Relaxed structures: Pa-3 PtP2(110) on Pnma CaSnO3(001)

1 cell of PtP2(110) on 1 of CaSnO3(001), with [001] along [100]; the film is strained by −0.5% and −2.4% in the plane and +1.2% along its normal. The learned potential PET-MAD placed the film on the substrate, for up to three pairs of terminations. DFT then relaxed up to 6 Å on each side of the interface, with the rest of the substrate held and the rest of the film rigid, and the same atoms of each slab alone.

The interface (14 Ca, 42 O, 44 P, 22 Pt and 14 Sn atoms), relaxed in r2SCAN+rVV10:
136
Lattice="5.6828 0 0 0 7.8854 0 0 0 56" pbc="T T F"
O 1.856 0.077 7.179
O 1.857 3.865 7.18
O 5.346 5.914 7.394
Ca 2.968 5.916 7.66
Ca 2.935 1.973 7.929
Sn 0.146 4.022 8.123
Sn 0.145 7.806 8.121
O 5.314 1.972 8.19
O 3.999 4.301 9.107
O 4.001 7.527 9.107
O 1.009 4.285 9.919
O 1.01 7.541 9.918
O 2.567 1.97 10.2
Sn 2.828 3.944 10.793
Ca 5.336 5.914 10.806
Sn 2.829 7.883 10.793
Ca 0.265 1.972 10.888
O 3.052 5.915 11.367
O 4.504 0.44 11.919
O 4.503 3.503 11.92
O 1.7 0.425 12.487
O 1.7 3.517 12.487
O 0.218 5.914 13.004
Ca 3.147 1.971 13.496
Sn 0 0 13.574
Sn 0 3.943 13.574
Ca 2.535 5.914 13.651
O 5.465 1.971 14.143
O 3.982 4.368 14.661
O 3.982 7.46 14.661
O 1.141 4.368 15.242
O 1.141 7.46 15.242
O 2.624 1.971 15.759
Sn 2.841 0 16.329
Sn 2.841 3.943 16.329
Ca 5.377 5.914 16.252
Ca 0.306 1.971 16.406
O 3.059 5.914 16.899
O 4.542 0.425 17.416
O 4.542 3.517 17.416
O 1.7 0.425 17.997
O 1.7 3.517 17.997
O 0.218 5.914 18.514
Ca 3.147 1.971 19.007
Sn 0 0 19.084
Sn 0 3.943 19.084
Ca 2.535 5.914 19.161
O 5.465 1.971 19.654
O 3.982 4.368 20.171
O 3.982 7.46 20.171
O 1.131 7.457 20.724
O 1.104 4.353 20.773
O 2.634 1.994 21.376
Sn 2.819 3.975 21.814
Ca 5.377 5.938 21.842
Sn 2.826 7.883 21.768
Ca 0.215 1.969 22.083
O 2.991 5.924 22.242
O 4.495 0.238 22.949
O 4.476 3.713 23.043
O 1.651 0.347 23.44
O 1.729 3.653 23.596
O 0.191 5.917 24.135
Ca 3.17 1.95 24.188
Ca 2.604 6.051 24.386
O 5.391 1.948 24.672
Sn 0.075 3.945 24.809
Sn 0.11 7.88 24.788
O 3.334 0.05 25.518
O 2.943 4.975 26.237
P 3.746 0.355 26.974
Pt 0.284 3.453 27.535
P 2.448 4.244 27.493
Pt 0.172 7.716 27.577
P 3.813 2.502 27.667
P 2.355 7.517 28.43
P 5.276 5.557 28.506
Pt 3.085 5.472 29.508
P 0.863 2.45 29.601
P 5.288 0.704 29.684
Pt 3.068 1.569 29.711
P 0.836 5.516 30.389
P 3.709 3.566 30.763
Pt 0.231 3.561 31.627
P 3.69 6.574 31.616
P 2.435 0.452 31.678
Pt 0.227 7.468 31.654
P 2.443 3.544 32.528
P 5.285 1.573 32.803
Pt 3.072 1.572 33.688
P 5.289 4.639 33.685
Pt 3.071 5.516 33.686
P 0.855 6.394 33.688
P 0.859 1.573 34.572
P 3.699 7.486 34.847
P 3.697 2.668 35.731
Pt 0.231 3.546 35.73
P 2.448 4.422 35.731
Pt 0.23 7.485 35.731
P 2.443 7.487 36.616
P 5.285 5.515 36.891
P 5.289 0.696 37.773
Pt 3.071 1.573 37.774
P 0.855 2.451 37.776
Pt 3.072 5.515 37.776
P 0.859 5.515 38.66
P 3.699 3.543 38.935
P 2.448 0.48 39.819
Pt 0.23 3.543 39.819
P 3.697 6.611 39.819
Pt 0.231 7.488 39.818
P 2.443 3.544 40.704
P 5.285 1.573 40.979
Pt 3.072 1.572 41.864
P 5.289 4.639 41.861
Pt 3.071 5.516 41.862
P 0.855 6.394 41.864
P 0.859 1.573 42.748
P 3.699 7.486 43.022
P 3.707 2.708 43.861
Pt 0.232 3.568 43.893
P 2.455 4.458 43.935
Pt 0.232 7.47 43.917
P 2.448 7.453 44.794
P 5.291 5.508 45.171
Pt 3.085 1.585 45.813
P 0.884 2.423 45.837
P 5.261 0.725 45.904
Pt 3.056 5.531 46.06
P 0.858 5.469 47.016
P 3.727 3.467 47.213
Pt 0.19 7.578 47.83
P 2.358 0.616 47.871
Pt 0.332 3.319 47.851
P 3.716 6.76 48.109
P 2.397 2.67 48.857

The strained slab of Pa-3 PtP2(110) alone (44 P and 22 Pt atoms), relaxed in r2SCAN+rVV10:
66
Lattice="5.6828 0 0 0 7.8854 0 0 0 35.84" pbc="T T F"
P 3.625 0.46 6.807
P 2.323 4.292 7.562
P 3.686 2.539 7.793
Pt 0.185 3.455 7.879
Pt 0.063 7.739 7.86
P 2.364 7.582 8.498
P 5.202 5.569 8.668
Pt 3.027 5.509 9.635
P 0.848 2.447 9.777
P 5.23 0.754 9.856
Pt 3.025 1.582 9.854
P 0.793 5.54 10.515
P 3.647 3.597 10.896
P 2.396 0.464 11.828
Pt 0.176 3.587 11.774
P 3.64 6.588 11.751
Pt 0.184 7.482 11.791
P 2.393 3.563 12.672
P 5.234 1.591 12.947
Pt 3.022 1.591 13.832
P 5.239 4.658 13.829
Pt 3.021 5.535 13.83
P 0.804 6.412 13.832
P 0.809 1.591 14.716
P 3.649 7.505 14.991
P 3.647 2.687 15.875
Pt 0.181 3.565 15.874
P 2.398 4.441 15.875
Pt 0.18 7.504 15.875
P 2.393 7.506 16.76
P 5.234 5.534 17.035
P 5.239 0.715 17.917
Pt 3.021 1.592 17.918
P 0.804 2.47 17.92
Pt 3.022 5.534 17.92
P 0.809 5.534 18.804
P 3.649 3.562 19.078
P 2.398 0.498 19.963
Pt 0.18 3.562 19.963
P 3.647 6.63 19.963
Pt 0.181 7.507 19.962
P 2.393 3.563 20.848
P 5.234 1.591 21.123
Pt 3.022 1.591 22.008
P 5.239 4.658 22.005
Pt 3.021 5.535 22.006
P 0.804 6.412 22.008
P 0.809 1.591 22.892
P 3.649 7.505 23.166
P 3.657 2.727 24.005
Pt 0.182 3.587 24.037
P 2.405 4.476 24.079
Pt 0.182 7.489 24.061
P 2.398 7.472 24.938
P 5.241 5.527 25.315
P 5.211 0.743 26.048
Pt 3.035 1.604 25.957
P 0.834 2.442 25.981
Pt 3.006 5.55 26.204
P 0.808 5.488 27.16
P 3.677 3.486 27.357
P 2.308 0.635 28.015
Pt 0.282 3.338 27.995
Pt 0.14 7.597 27.973
P 3.666 6.779 28.253
P 2.346 2.689 29.001
